Relaxed point defects in AlGa2N3 (I-4m2)

Each is one defect in a periodic cell, named by the atoms that it adds and removes. Nearby atoms may have rearranged, and its site needn't be the most stable one. Unless it was free, the lattice is the bulk crystal's, which may come from another functional.

One interstitial Al atom (Al14Ga26N39, charge +2, atomic moments summing to 0.7 μB), loosely relaxed in r2SCAN:
79
Lattice="-7.882 1.5764 -6.6699 -1.5764 -7.882 -6.6699 -7.882 1.5764 6.6699" pbc="T T T"
N -9.468 -4.726 -10.025
Ga -9.446 -6.272 -8.858
Ga -6.315 -6.324 -8.859
Ga -9.44 -3.151 -8.908
N -11.032 -3.181 -7.776
N -7.881 -6.297 -7.729
N -4.722 -6.28 -7.74
N -7.901 -3.135 -7.711
N -7.913 0.01 -7.705
Al -11.034 -1.568 -6.919
Al -14.198 -4.743 -6.703
Al -11.033 -4.734 -6.7
Al -7.862 -4.731 -6.7
Al -4.738 -4.735 -6.653
Al -7.895 -1.564 -6.674
N -12.618 -4.775 -5.664
N -9.447 -4.772 -5.665
N -15.763 -4.722 -5.648
N -6.312 -4.712 -5.626
N -3.144 -4.711 -5.639
N -12.509 -1.569 -5.579
N -9.56 -1.566 -5.578
N -6.338 -1.557 -5.62
Ga -6.321 -6.265 -4.477
Ga -3.159 -6.258 -4.481
Ga -12.78 -3.335 -4.473
Ga -9.288 -3.333 -4.471
Ga -15.792 -3.159 -4.489
Ga -6.271 -3.137 -4.488
Ga -3.15 -3.144 -4.487
Ga -6.277 0.022 -4.489
Ga -12.781 0.198 -4.47
Ga -9.291 0.201 -4.473
Al -11.035 -1.568 -4.447
N -4.739 -6.324 -3.359
N -11.033 -3.074 -3.39
N -11.036 -0.062 -3.39
N -4.716 0.012 -3.356
N -7.882 -6.297 -3.327
N -14.241 -3.157 -3.312
N -7.825 -3.152 -3.313
N -4.718 -3.151 -3.349
N -1.583 -3.138 -3.348
N -14.243 0.017 -3.312
N -7.829 0.021 -3.313
Ga -11.028 -4.73 -2.194
Ga -7.85 -4.732 -2.177
Ga -4.74 -4.739 -2.238
Ga -14.205 -1.568 -2.191
Ga -7.86 -1.569 -2.19
Ga -4.744 -1.562 -2.238
Ga -1.563 -1.55 -2.237
Ga -14.216 1.596 -2.177
Ga -11.04 1.594 -2.194
Ga -11.034 -1.568 -1.953
N -9.449 -4.699 -1.072
N -3.153 -1.53 -1.105
N -12.618 1.563 -1.072
N -9.464 1.569 -1.07
N -6.272 -4.723 -1.035
N -12.657 -1.567 -1.007
N -9.41 -1.568 -1.008
N -6.282 -1.577 -1.041
Al -9.447 -6.275 -0.033
Al -9.431 -3.158 0.018
Al -6.291 -3.148 -0.005
Al -12.635 0.022 0.019
Al -9.447 0.023 0.016
Al -6.323 0.019 -0.029
Al -3.152 0.023 -0.03
N -7.848 -3.157 1.05
N -11.04 -0.001 1.031
N -7.873 0 1.044
N -4.738 0.06 1.006
N -1.569 0.064 1.006
Ga -7.913 -1.575 2.181
Ga -11.025 1.547 2.189
Ga -7.866 1.554 2.193
N -9.446 1.611 3.312

N in place of one Ga atom (Al13Ga25N40, charge +2), loosely relaxed in r2SCAN:
78
Lattice="-7.882 1.5764 -6.6699 -1.5764 -7.882 -6.6699 -7.882 1.5764 6.6699" pbc="T T T"
N -9.459 -5.054 -9.767
N -9.455 -6.303 -8.872
Ga -6.339 -6.309 -8.93
Ga -9.454 -3.196 -8.809
N -8.188 -6.305 -7.939
N -4.798 -6.306 -7.735
N -11.033 -3.138 -7.712
N -7.871 -3.133 -7.714
Al -14.162 -4.728 -6.693
Al -10.972 -4.702 -6.695
Al -7.945 -4.693 -6.694
Al -4.748 -4.744 -6.665
Al -11.024 -1.556 -6.65
Al -7.869 -1.547 -6.656
N -12.566 -4.763 -5.669
N -6.357 -4.739 -5.663
N -3.153 -4.777 -5.588
N -15.759 -4.733 -5.637
N -9.458 -4.721 -5.603
N -12.611 -1.576 -5.624
N -9.43 -1.53 -5.574
N -6.307 -1.528 -5.586
Ga -6.331 -6.291 -4.485
Ga -12.591 -3.162 -4.497
Ga -3.141 -3.165 -4.486
Ga -9.463 -3.13 -4.452
Ga -6.318 -3.141 -4.486
Ga -12.631 0.01 -4.496
Ga -3.177 -6.364 -4.447
Ga -15.744 -3.218 -4.446
Ga -9.478 0.066 -4.445
Ga -6.283 0.06 -4.445
N -4.73 -3.153 -3.364
N -7.88 -6.278 -3.328
N -4.74 -6.293 -3.341
N -11.046 -3.162 -3.333
N -1.578 -3.234 -3.327
N -14.177 -3.149 -3.343
N -7.881 -3.071 -3.327
N -14.177 0.01 -3.333
N -11.045 -0.003 -3.342
N -4.719 -0.013 -3.341
N -7.882 0.327 -3.095
Ga -11.002 1.58 -2.258
Ga -11.061 -4.743 -2.203
Ga -7.889 -4.694 -2.195
Ga -4.734 -4.709 -2.2
Ga -14.169 -1.564 -2.195
Ga -11.054 -1.588 -2.195
Ga -4.724 -1.596 -2.2
Ga -1.57 -1.611 -2.195
Ga -14.162 1.591 -2.202
Ga -7.886 -1.533 -2.139
N -9.153 1.575 -1.269
N -9.478 -4.728 -1.06
N -6.308 -4.721 -1.052
N -3.151 -1.583 -1.052
N -15.745 1.576 -1.06
N -12.544 1.577 -1.063
N -12.612 -1.576 -1.022
N -9.47 -1.595 -1.044
N -6.308 -1.591 -1.041
Al -9.472 -3.181 0.013
Al -6.316 -3.173 0.02
Al -12.594 0.014 0.005
Al -9.398 -0.034 -0.024
Al -6.369 -0.029 -0.022
Al -3.178 0 -0.023
N -10.985 0.01 1.007
N -4.774 0.034 1.001
N -1.582 0.004 1.033
N -7.911 -3.199 1.096
N -7.884 -0.008 1.067
Ga -7.878 -1.599 2.218
Ga -11.009 1.562 2.185
Ga -7.882 1.576 2.219
N -9.461 1.549 3.342
Al -7.882 1.577 6.646

N in place of one Ga atom (Al13Ga25N40, charge -2), loosely relaxed in r2SCAN:
78
Lattice="-7.882 1.5764 -6.6699 -1.5764 -7.882 -6.6699 -7.882 1.5764 6.6699" pbc="T T T"
N -9.474 -4.667 -10.092
Ga -6.512 -6.305 -8.887
Ga -9.481 -3.233 -8.9
N -4.857 -6.298 -7.743
N -11.059 -3.163 -7.727
N -7.902 -3.166 -7.72
N -8.112 -6.297 -7.604
Al -14.16 -4.721 -6.697
Al -4.767 -4.725 -6.686
Al -11.064 -1.587 -6.7
Al -7.883 -1.584 -6.682
Al -10.994 -4.693 -6.629
Al -7.946 -4.702 -6.631
N -15.747 -4.719 -5.696
N -3.184 -4.709 -5.671
N -9.502 -1.613 -5.697
N -6.248 -1.616 -5.722
N -12.601 -4.723 -5.624
N -6.336 -4.736 -5.63
N -12.628 -1.573 -5.623
N -9.469 -4.706 -5.54
Ga -9.446 0.004 -4.552
Ga -6.322 -0.01 -4.562
Ga -6.314 -6.316 -4.476
Ga -3.114 -6.305 -4.493
Ga -15.83 -3.166 -4.485
Ga -3.148 -3.156 -4.487
Ga -12.639 -3.148 -4.465
Ga -6.327 -3.126 -4.488
Ga -12.608 0.005 -4.462
Ga -9.465 -6.299 -4.405
Ga -9.452 -3.103 -4.44
N -7.881 -0.233 -3.661
N -4.717 -6.301 -3.365
N -14.23 -3.157 -3.351
N -4.737 -3.145 -3.356
N -11.002 0.015 -3.355
N -4.768 0.007 -3.363
N -7.867 -6.307 -3.301
N -1.603 -3.154 -3.303
N -11.057 -3.134 -3.33
N -7.878 -3.149 -3.319
N -14.17 -0.023 -3.301
Ga -11.105 -4.707 -2.184
Ga -7.89 -4.703 -2.196
Ga -4.73 -4.731 -2.226
Ga -14.199 -1.603 -2.182
Ga -11.018 -1.555 -2.203
Ga -4.761 -1.563 -2.216
Ga -1.586 -1.582 -2.186
Ga -7.881 -1.406 -2.236
Ga -14.132 1.566 -2.18
Ga -10.841 1.592 -2.219
N -7.878 0.967 -1.343
N -9.492 -4.711 -1.062
N -6.297 -4.715 -1.06
N -12.6 -1.586 -1.073
N -9.455 -1.555 -1.056
N -6.312 -1.564 -1.053
N -3.184 -1.576 -1.061
N -15.747 1.577 -1.058
N -12.495 1.58 -1.075
N -9.253 1.6 -0.935
Al -9.471 -6.295 -0.022
Al -9.469 -3.128 -0.018
Al -6.32 -3.134 -0.016
Al -12.546 -0.01 -0.036
Al -9.332 -0.005 0.028
Al -6.433 -0.02 0.037
Al -3.215 0.007 -0.022
N -7.885 -3.132 1.023
N -10.989 0.004 1.038
N -4.778 -0.009 1.044
N -1.618 0.02 0.974
N -7.885 -0.034 1.223
Ga -11.044 1.577 2.197
Ga -7.893 -1.626 2.269
N -9.488 1.592 3.368

N in place of one Ga atom (Al13Ga25N40, charge -4), loosely relaxed in r2SCAN:
78
Lattice="-7.882 1.5764 -6.6699 -1.5764 -7.882 -6.6699 -7.882 1.5764 6.6699" pbc="T T T"
N -9.45 -4.667 -10.076
Ga -6.291 -6.262 -8.885
Ga -9.448 -3.242 -8.875
N -4.662 -6.284 -7.739
N -11.047 -3.188 -7.728
N -7.873 -3.115 -7.715
N -7.518 -6.13 -7.574
Al -10.959 -4.781 -6.697
Al -14.161 -4.71 -6.707
Al -4.748 -4.734 -6.653
Al -11.072 -1.588 -6.731
Al -7.876 -1.562 -6.661
Al -7.883 1.575 -6.668
Al -7.807 -4.678 -6.647
N -15.727 -4.703 -5.684
N -12.58 -4.742 -5.666
N -12.637 -1.553 -5.674
N -9.52 -1.623 -5.724
N -6.245 -1.6 -5.698
N -9.416 -4.738 -5.611
N -3.186 -4.743 -5.596
N -6.262 -4.65 -5.525
Ga -9.479 -0.007 -4.572
Ga -6.311 -6.307 -4.498
Ga -15.797 -3.166 -4.458
Ga -12.608 -3.141 -4.538
Ga -9.433 -3.129 -4.487
Ga -12.629 0.04 -4.513
Ga -6.287 0.015 -4.544
Ga -9.445 -6.306 -4.43
Ga -3.118 -6.339 -4.435
Ga -3.167 -3.182 -4.434
Ga -6.324 -3.076 -4.415
N -7.886 -0.236 -3.76
N -11.042 -3.167 -3.391
N -14.158 -3.132 -3.397
N -11.033 -0.034 -3.37
N -4.714 0.032 -3.373
N -7.863 -6.285 -3.299
N -4.733 -6.322 -3.328
N -1.599 -3.159 -3.28
N -7.911 -3.102 -3.305
N -4.734 -3.118 -3.285
N -14.167 -0.015 -3.304
Ga -11.011 -4.711 -2.199
Ga -7.873 -4.669 -2.203
Ga -4.728 -4.739 -2.21
Ga -14.195 -1.602 -2.196
Ga -11.064 -1.614 -2.222
Ga -1.596 -1.571 -2.185
Ga -4.8 -1.507 -2.181
Ga -8.034 -1.219 -2.185
Ga -10.943 1.532 -2.215
Ga -14.164 1.579 -2.192
N -8.294 0.583 -1.229
N -6.294 -4.688 -1.051
N -12.624 -1.599 -1.067
N -3.189 -1.552 -1.058
N -6.385 -1.487 -1.08
N -12.57 1.575 -1.062
N -9.44 -4.753 -1.049
N -9.6 -1.721 -1.025
N -9.467 1.481 -0.959
N -15.761 1.586 -1.049
Al -6.679 0.241 -0.232
Al -9.494 -3.203 0.026
Al -6.35 -3.06 -0.045
Al -12.568 -0.025 -0.028
Al -3.215 0.04 -0.012
Al -9.417 -0.132 0.05
N -7.89 -3.134 1.037
N -4.763 0.016 1.047
N -1.611 0.02 0.99
N -11.038 -0.045 1.078
N -7.918 -0.033 1.249
Ga -11.015 1.563 2.175
Ga -7.886 -1.608 2.267
N -9.462 1.592 3.351

N in place of one Ga atom (Al13Ga25N40, charge +1, atomic moments summing to 0.7 μB), loosely relaxed in r2SCAN:
78
Lattice="-7.882 1.5764 -6.6699 -1.5764 -7.882 -6.6699 -7.882 1.5764 6.6699" pbc="T T T"
N -9.423 -5.091 -9.912
N -9.441 -6.305 -9.182
Ga -6.308 -6.299 -8.876
Ga -9.452 -3.249 -8.814
N -7.85 -6.3 -7.737
N -4.728 -6.301 -7.728
N -11.025 -3.167 -7.708
N -7.878 -3.159 -7.709
Al -14.164 -4.729 -6.702
Al -7.895 -4.733 -6.672
Al -4.732 -4.736 -6.664
Al -11.031 -1.571 -6.669
Al -7.88 -1.564 -6.671
Al -11.031 -4.732 -6.65
N -15.753 -4.726 -5.671
N -3.137 -4.768 -5.595
N -12.618 -4.727 -5.61
N -9.454 -4.715 -5.605
N -6.31 -4.718 -5.617
N -12.608 -1.572 -5.628
N -9.442 -1.544 -5.597
N -6.32 -1.545 -5.598
Ga -3.194 -6.364 -4.496
Ga -9.457 -6.305 -4.467
Ga -6.31 -6.295 -4.476
Ga -15.709 -3.202 -4.506
Ga -3.157 -3.181 -4.457
Ga -12.604 -3.147 -4.475
Ga -9.457 -3.134 -4.458
Ga -6.307 -3.134 -4.466
Ga -12.616 0.007 -4.481
Ga -9.504 0.053 -4.497
Ga -6.256 0.055 -4.504
N -7.877 -6.274 -3.332
N -4.718 -6.313 -3.333
N -1.576 -3.262 -3.322
N -11.037 -3.15 -3.332
N -4.734 -3.158 -3.33
N -14.188 -3.145 -3.337
N -7.88 -3.046 -3.321
N -14.179 0.002 -3.333
N -11.028 0.002 -3.336
N -4.734 0.003 -3.337
N -7.852 0.362 -3.242
Ga -11.037 -4.739 -2.209
Ga -7.876 -4.683 -2.205
Ga -4.721 -4.731 -2.196
Ga -14.182 -1.571 -2.191
Ga -11.037 -1.577 -2.191
Ga -4.737 -1.578 -2.202
Ga -1.581 -1.623 -2.209
Ga -14.188 1.588 -2.206
Ga -11.04 1.571 -2.19
Ga -7.886 -1.48 -2.143
N -9.456 -4.722 -1.065
N -6.298 -4.718 -1.059
N -3.159 -1.587 -1.061
N -15.77 1.569 -1.065
N -12.625 1.57 -1.053
N -12.609 -1.577 -1.035
N -9.461 -1.568 -1.037
N -6.312 -1.563 -1.042
N -9.589 1.571 -0.963
Al -9.457 -3.165 -0.001
Al -6.303 -3.154 0
Al -12.609 0.005 0.009
Al -9.463 -0.006 0.025
Al -6.327 0.014 -0.006
Al -3.176 0.001 -0.035
N -4.734 0.012 1.039
N -1.582 -0.003 1.006
N -7.891 -3.18 1.067
N -11.044 -0.026 1.073
N -7.885 -0.012 1.065
Ga -7.878 -1.595 2.211
Ga -11.03 1.565 2.195
N -9.461 1.546 3.336
Al -7.88 1.576 6.628

N in place of one Ga atom (Al13Ga25N40, charge -1, atomic moments summing to 0.7 μB), loosely relaxed in r2SCAN:
78
Lattice="-7.882 1.5764 -6.6699 -1.5764 -7.882 -6.6699 -7.882 1.5764 6.6699" pbc="T T T"
N -9.474 -4.67 -10.08
Ga -6.473 -6.312 -8.907
Ga -9.479 -3.215 -8.913
N -8.154 -6.293 -7.651
N -4.855 -6.3 -7.746
N -7.902 -3.153 -7.728
N -11.049 -3.148 -7.726
Al -14.165 -4.725 -6.695
Al -4.769 -4.726 -6.69
Al -11.048 -1.575 -6.688
Al -7.884 -1.578 -6.685
Al -10.984 -4.675 -6.642
Al -7.955 -4.681 -6.644
N -15.748 -4.727 -5.68
N -3.189 -4.713 -5.67
N -9.479 -1.589 -5.662
N -6.275 -1.596 -5.685
N -12.591 -4.733 -5.639
N -9.469 -4.705 -5.551
N -6.348 -4.745 -5.644
N -12.621 -1.575 -5.623
Ga -6.31 -6.312 -4.472
Ga -3.111 -6.303 -4.488
Ga -15.833 -3.163 -4.482
Ga -12.634 -3.152 -4.471
Ga -3.151 -3.161 -4.49
Ga -6.325 -3.141 -4.492
Ga -12.608 0.001 -4.467
Ga -9.431 0.016 -4.516
Ga -6.339 0 -4.524
Ga -9.464 -6.302 -4.418
Ga -9.462 -3.11 -4.441
N -7.882 -0.111 -3.498
N -4.713 -6.305 -3.355
N -14.229 -3.16 -3.351
N -4.739 -3.151 -3.36
N -11.005 0.006 -3.352
N -4.764 0 -3.36
N -7.87 -6.309 -3.312
N -7.881 -3.154 -3.327
N -11.06 -3.139 -3.33
N -1.598 -3.143 -3.321
N -14.174 -0.016 -3.317
Ga -11.098 -4.713 -2.188
Ga -7.892 -4.714 -2.195
Ga -4.728 -4.729 -2.219
Ga -14.201 -1.595 -2.194
Ga -11.029 -1.562 -2.199
Ga -4.75 -1.575 -2.217
Ga -1.581 -1.58 -2.192
Ga -7.884 -1.488 -2.228
Ga -14.139 1.567 -2.188
Ga -10.881 1.579 -2.237
N -7.888 0.991 -1.343
N -9.491 -4.72 -1.063
N -6.3 -4.722 -1.061
N -12.613 -1.579 -1.069
N -9.459 -1.569 -1.055
N -6.308 -1.573 -1.055
N -3.175 -1.574 -1.062
N -15.745 1.577 -1.062
N -12.5 1.576 -1.074
N -9.203 1.596 -0.981
Al -9.467 -6.299 -0.017
Al -9.472 -3.143 -0.013
Al -6.316 -3.147 -0.014
Al -12.572 -0.005 -0.025
Al -9.38 -0.037 0.033
Al -6.388 -0.043 0.037
Al -3.197 0.006 -0.021
N -7.884 -3.137 1.021
N -11.005 0.01 1.035
N -4.766 -0.002 1.04
N -1.609 0.014 0.99
N -7.885 -0.025 1.167
Ga -7.893 -1.618 2.247
Ga -11.043 1.579 2.197
N -9.483 1.59 3.357

N in place of one Ga atom (Al13Ga25N40, charge -3, atomic moments summing to 0.7 μB), loosely relaxed in r2SCAN:
78
Lattice="-7.882 1.5764 -6.6699 -1.5764 -7.882 -6.6699 -7.882 1.5764 6.6699" pbc="T T T"
N -9.463 -4.61 -10.089
Ga -6.347 -6.304 -8.863
Ga -9.455 -3.203 -8.886
N -4.693 -6.3 -7.736
N -11.047 -3.127 -7.726
N -7.885 -3.142 -7.714
N -7.679 -6.28 -7.594
Al -14.191 -4.722 -6.671
Al -7.871 -4.746 -6.697
Al -4.737 -4.731 -6.679
Al -11.043 -1.56 -6.691
Al -7.88 -1.578 -6.661
Al -7.886 1.571 -6.653
Al -11.047 -4.664 -6.641
N -9.491 -1.591 -5.668
N -6.256 -1.606 -5.691
N -15.755 -4.719 -5.642
N -12.632 -4.698 -5.603
N -9.456 -4.722 -5.627
N -6.292 -4.692 -5.6
N -3.172 -4.728 -5.64
N -12.613 -1.567 -5.63
Ga -6.314 -6.3 -4.511
Ga -3.146 -3.165 -4.478
Ga -12.626 -3.137 -4.464
Ga -9.431 -3.132 -4.483
Ga -6.31 -3.12 -4.468
Ga -12.605 0.007 -4.469
Ga -9.414 0.014 -4.462
Ga -6.29 -0.008 -4.503
Ga -3.114 -6.314 -4.448
Ga -15.808 -3.164 -4.44
N -7.836 -0.276 -3.591
N -4.745 -6.294 -3.359
N -11.026 -3.149 -3.356
N -4.698 0.007 -3.367
N -7.88 -6.32 -3.337
N -7.881 -3.19 -3.32
N -14.186 -3.145 -3.343
N -4.726 -3.139 -3.328
N -1.583 -3.129 -3.317
N -14.186 -0.014 -3.325
N -11.024 0.007 -3.328
Ga -11.022 -4.72 -2.201
Ga -7.876 -4.74 -2.199
Ga -4.725 -4.728 -2.212
Ga -14.201 -1.592 -2.189
Ga -11.018 -1.582 -2.202
Ga -1.586 -1.563 -2.2
Ga -7.896 -1.493 -2.214
Ga -4.748 -1.548 -2.21
Ga -14.205 1.567 -2.194
Ga -11.064 1.608 -2.216
N -8.554 1.018 -1.522
N -12.602 -1.588 -1.077
N -9.479 -1.646 -1.051
N -6.308 -1.57 -1.054
N -3.168 -1.555 -1.057
N -12.641 1.582 -1.053
N -9.447 -4.751 -1.045
N -6.295 -4.726 -1.049
N -15.778 1.58 -1.044
N -9.724 1.639 -0.858
Al -9.366 -0.018 -0.062
Al -9.464 -3.174 0.011
Al -6.31 -3.133 -0.013
Al -12.572 -0.017 -0.026
Al -6.346 0.049 -0.047
Al -3.166 0.019 -0.003
N -7.868 -3.144 1.028
N -11.008 -0.036 1.037
N -1.59 0.004 1.035
N -7.863 -0.019 1.101
N -4.73 -0.022 1.057
Ga -7.892 -1.593 2.212
Ga -11.014 1.56 2.16
Ga -7.878 1.575 2.182
N -9.449 1.591 3.327

N in place of one Al atom (Al12Ga26N40, charge +2), loosely relaxed in r2SCAN:
78
Lattice="-7.882 1.5764 -6.6699 -1.5764 -7.882 -6.6699 -7.882 1.5764 6.6699" pbc="T T T"
N -9.459 -4.727 -9.987
Ga -6.329 -6.296 -8.885
Ga -9.466 -3.133 -8.851
N -7.877 -6.287 -7.716
N -4.734 -6.3 -7.734
N -11.051 -3.158 -7.723
N -7.883 -3.081 -7.718
Al -14.227 -4.733 -6.742
Al -11.071 -4.74 -6.683
Al -7.893 -4.699 -6.679
Al -4.735 -4.718 -6.683
Al -11.051 -1.582 -6.676
Al -7.885 -1.543 -6.616
N -16.05 -4.734 -5.81
N -9.183 1.57 -5.803
N -12.688 -4.73 -5.642
N -9.483 -4.725 -5.645
N -6.312 -4.718 -5.638
N -3.156 -4.73 -5.621
N -12.614 -1.578 -5.611
N -9.468 -1.582 -5.626
N -6.306 -1.58 -5.622
Ga -6.287 -6.302 -4.51
Ga -3.097 -6.286 -4.489
Ga -12.625 -3.164 -4.477
Ga -9.473 -3.177 -4.475
Ga -6.316 -3.172 -4.464
Ga -15.824 -3.127 -4.49
Ga -3.145 -3.14 -4.463
Ga -12.603 0.008 -4.476
Ga -9.405 -0.032 -4.488
Ga -6.365 -0.026 -4.489
N -7.881 -6.308 -3.374
N -4.699 -6.337 -3.386
N -14.231 -3.162 -3.378
N -10.998 0.005 -3.376
N -4.765 0.026 -3.385
N -11.031 -3.196 -3.314
N -7.912 -3.19 -3.307
N -4.731 -3.156 -3.346
N -1.549 -3.118 -3.302
N -14.197 0.041 -3.312
N -7.885 -0.006 -3.318
Ga -11.064 -4.789 -2.2
Ga -7.862 -4.788 -2.201
Ga -4.715 -4.741 -2.227
Ga -14.199 -1.567 -2.215
Ga -11.028 -1.59 -2.215
Ga -7.879 -1.6 -2.182
Ga -4.748 -1.571 -2.227
Ga -1.602 -1.517 -2.199
Ga -14.162 1.635 -2.2
Ga -11.017 1.563 -2.215
Ga -7.884 1.574 -2.174
N -6.306 -4.731 -1.069
N -12.614 -1.579 -1.08
N -6.294 -1.575 -1.055
N -3.157 -1.58 -1.068
N -12.612 1.566 -1.065
N -9.463 -1.654 -1.049
N -9.468 1.551 -1.046
N -9.461 -5.003 -0.89
N -15.765 1.87 -0.871
Al -3.117 -0.001 -0.072
Al -6.294 -3.151 -0.007
Al -12.609 -0.016 -0.014
Al -9.453 -0.036 -0.009
Al -6.275 0.005 -0.012
Al -9.46 -3.194 0.053
N -7.876 -3.152 1.045
N -11.033 -0.018 1.033
N -7.863 -0.01 1.025
N -4.657 -0.004 1.028
Ga -7.872 -1.558 2.195
Ga -11.058 1.567 2.16
Ga -7.885 1.574 2.153
N -9.465 1.575 3.296
N -7.883 1.564 6.657

N in place of one Al atom (Al12Ga26N40, charge -2), loosely relaxed in r2SCAN:
78
Lattice="-7.882 1.5764 -6.6699 -1.5764 -7.882 -6.6699 -7.882 1.5764 6.6699" pbc="T T T"
N -9.436 -4.744 -10.03
Ga -6.31 -6.313 -8.886
Ga -9.451 -3.173 -8.894
N -7.911 -0.163 -7.806
N -4.746 -6.352 -7.711
N -7.896 -6.327 -7.74
N -11.021 -3.164 -7.735
N -7.891 -3.212 -7.721
Al -7.889 -4.765 -6.675
Al -4.728 -4.77 -6.661
Al -14.172 -4.676 -6.729
Al -11.033 -4.74 -6.688
Al -11.029 -1.584 -6.689
Al -7.916 -1.589 -6.706
N -15.789 -4.5 -5.767
N -6.331 -1.569 -5.652
N -9.468 -4.753 -5.624
N -6.314 -4.757 -5.627
N -3.145 -4.753 -5.649
N -12.613 -4.722 -5.634
N -12.572 -1.594 -5.607
N -9.477 -1.635 -5.619
N -9.873 1.457 -5.43
Ga -3.072 -6.431 -4.612
Ga -6.421 0.094 -4.624
Ga -6.284 -6.348 -4.474
Ga -9.468 -3.185 -4.464
Ga -6.315 -3.151 -4.511
Ga -3.151 -3.183 -4.511
Ga -15.729 -3.05 -4.475
Ga -12.595 -0.006 -4.453
Ga -9.524 -0.044 -4.479
Ga -12.576 -3.168 -4.44
N -7.878 -3.166 -3.35
N -1.597 -3.181 -3.369
N -4.736 -3.149 -3.386
N -7.908 -0.006 -3.37
N -4.8 0.041 -3.43
N -7.873 -6.315 -3.336
N -4.713 -6.303 -3.337
N -11.002 -3.237 -3.26
N -14.156 -3.143 -3.315
N -11.071 -0.087 -3.25
N -14.163 -0.003 -3.317
Ga -4.764 -1.558 -2.274
Ga -7.809 -4.745 -2.212
Ga -4.692 -4.73 -2.246
Ga -14.184 -1.567 -2.175
Ga -7.897 -1.586 -2.215
Ga -1.568 -1.607 -2.164
Ga -11.041 1.564 -2.227
Ga -7.89 1.571 -2.233
Ga -10.974 -4.849 -2.082
Ga -11.037 -1.641 -2.13
Ga -14.242 1.581 -2.145
N -6.243 -4.678 -1.076
N -6.311 -1.566 -1.087
N -3.219 -1.603 -1.099
N -9.458 1.564 -1.061
N -9.29 -4.751 -0.988
N -12.627 -1.6 -1.004
N -9.439 -1.615 -1.012
N -12.609 1.597 -1.041
Al -6.254 -3.121 -0.003
Al -3.246 -0.06 0.012
Al -12.627 0.011 -0.008
Al -9.473 -0.012 -0.007
Al -6.363 -0.009 -0.015
Al -9.37 -3.217 0.098
N -9.173 -5.356 0.416
N -11.048 -0.002 1.034
N -7.918 0.019 1.049
N -4.85 -0.028 1.043
N -7.771 -3.047 1.079
Ga -7.856 -1.524 2.236
Ga -11.045 1.577 2.184
Ga -7.888 1.571 2.217
N -9.477 1.547 3.338

N in place of one Al atom (Al12Ga26N40, charge -4), loosely relaxed in r2SCAN:
78
Lattice="-7.882 1.5764 -6.6699 -1.5764 -7.882 -6.6699 -7.882 1.5764 6.6699" pbc="T T T"
N -9.421 -4.701 -9.967
Ga -9.428 -6.304 -8.877
Ga -9.436 -3.115 -8.864
Ga -6.214 -6.34 -8.84
N -8.002 -0.063 -7.821
N -4.64 -6.374 -7.713
N -7.848 -6.311 -7.723
N -11.009 -3.149 -7.718
N -7.867 -3.122 -7.701
Al -4.682 -4.813 -6.684
Al -14.204 -4.698 -6.665
Al -11.01 -4.712 -6.683
Al -7.845 -4.726 -6.69
Al -7.928 -1.513 -6.659
Al -11.061 -1.598 -6.647
N -6.273 -4.757 -5.652
N -12.582 -4.696 -5.666
N -9.419 -4.714 -5.662
N -6.31 -1.547 -5.664
N -3.125 -4.737 -5.62
N -12.621 -1.589 -5.583
N -9.484 -1.567 -5.596
N -15.595 -4.711 -5.521
N -9.85 1.569 -5.142
Ga -6.282 -3.142 -4.554
Ga -6.255 -6.363 -4.505
Ga -9.432 -6.297 -4.518
Ga -15.746 -3.181 -4.483
Ga -9.462 -3.163 -4.452
Ga -3.17 -3.15 -4.523
Ga -12.58 0.024 -4.459
Ga -6.317 0.055 -4.507
Ga -3.134 -6.299 -4.421
Ga -12.585 -3.169 -4.432
Ga -9.475 -0.015 -4.377
N -7.868 -6.273 -3.358
N -1.609 -3.164 -3.391
N -7.816 -3.109 -3.43
N -4.738 -3.148 -3.383
N -4.76 -6.234 -3.263
N -14.158 -3.151 -3.281
N -11.021 -3.224 -3.327
N -14.184 0.029 -3.295
N -7.855 -0.02 -3.298
N -4.719 -0.022 -3.328
N -11.083 -0.088 -3.223
Ga -1.738 -1.541 -2.295
Ga -7.814 -4.676 -2.221
Ga -4.721 -4.683 -2.177
Ga -11.032 -1.683 -2.154
Ga -14.166 -1.564 -2.181
Ga -7.914 -1.614 -2.185
Ga -4.796 -1.597 -2.207
Ga -11.039 1.58 -2.225
Ga -14.247 1.653 -2.163
Ga -10.797 -5.005 -2.043
N -9.283 -4.27 -1.261
N -3.291 -1.72 -1.086
N -12.617 1.6 -1.058
N -9.442 1.61 -1.06
N -6.264 -4.688 -1.035
N -12.616 -1.619 -1.004
N -6.347 -1.592 -1.043
N -9.465 -1.483 -1.014
N -0.986 -0.394 -0.922
Al -2.735 -0.146 -0.088
Al -9.404 -3.093 0.019
Al -6.307 -3.146 0.034
Al -12.627 0.012 -0.04
Al -6.279 -0.014 -0.004
Al -9.462 0.053 -0.001
N -11.063 0.014 1.007
N -7.872 0.004 1.023
N -4.748 -0.036 1.03
N -7.85 -3.117 1.107
Ga -11.071 1.613 2.134
Ga -7.864 -1.545 2.223
N -9.476 1.558 3.134
